Relaxed structures: Im-3m Ta(100) on I41/a HfGeO4(001)

2 cells of Ta(100) on 1 of HfGeO4(001), with [011] along [100]; the film is strained by +4.0% and +4.0% in the plane and −5.4% along its normal. The learned potential PET-MAD placed the film on the substrate, for up to three pairs of terminations. DFT then relaxed up to 6 Å on each side of the interface, with the rest of the substrate held and the rest of the film rigid, and the same atoms of each slab alone.

The interface (Ge7Hf7O28Ta14), relaxed in r2SCAN+rVV10:
56
Lattice="4.8456 0 0 0 4.8456 0 0 0 43.2" pbc="T T F"
O 1.048 1.24 7.255
O 3.796 3.604 7.256
Ge 0 4.843 7.975
Hf 2.422 2.421 8.231
O 3.603 0.878 8.925
O 1.244 3.966 8.924
O 1.32 1.579 9.947
O 3.525 3.266 9.947
Ge 0 2.422 10.763
Hf 2.423 4.844 10.759
O 4.005 1.115 11.614
O 0.842 3.731 11.614
O 1.584 1.122 12.528
O 3.261 3.724 12.528
Hf 0 0 13.391
Ge 2.423 2.423 13.391
O 3.724 1.584 14.255
O 1.122 3.261 14.255
O 1.122 0.839 15.141
O 3.724 4.007 15.141
Ge 2.423 0 16.005
Hf 0 2.423 16.005
O 3.261 1.301 16.868
O 1.584 3.545 16.868
O 0.839 1.301 17.754
O 4.007 3.545 17.754
Ge 0 0 18.618
Hf 2.423 2.423 18.618
O 3.551 0.843 19.479
O 1.297 4.005 19.48
O 1.299 1.573 20.381
O 3.552 3.277 20.381
Hf 2.427 0.003 21.244
Ge 0.003 2.426 21.233
O 3.963 1.17 22.102
O 0.891 3.68 22.102
O 1.541 1.114 23.039
O 3.315 3.739 23.039
Ge 2.427 2.427 23.823
Hf 0.005 0.004 23.868
O 3.641 1.501 24.71
O 1.22 3.359 24.712
Ta 3.806 1.16 26.749
Ta 1.084 3.726 26.748
Ta 1.277 1.251 28.204
Ta 3.619 3.637 28.203
Ta 3.663 1.236 29.796
Ta 1.24 3.654 29.796
Ta 1.241 1.234 31.372
Ta 3.664 3.656 31.372
Ta 3.664 1.234 32.954
Ta 1.241 3.656 32.954
Ta 1.236 1.231 34.575
Ta 3.659 3.654 34.575
Ta 3.658 1.23 35.908
Ta 1.235 3.653 35.908

The strained slab of Im-3m Ta(100) alone (Ta14), relaxed in r2SCAN+rVV10:
14
Lattice="4.8456 0 0 0 4.8456 0 0 0 22.4" pbc="T T F"
Ta 3.696 1.244 6.644
Ta 1.273 3.667 6.644
Ta 1.273 1.244 7.986
Ta 3.696 3.667 7.986
Ta 3.697 1.244 9.595
Ta 1.274 3.667 9.595
Ta 1.275 1.244 11.201
Ta 3.698 3.667 11.201
Ta 3.698 1.245 12.783
Ta 1.275 3.667 12.783
Ta 1.27 1.242 14.405
Ta 3.693 3.664 14.405
Ta 3.692 1.241 15.737
Ta 1.269 3.664 15.737
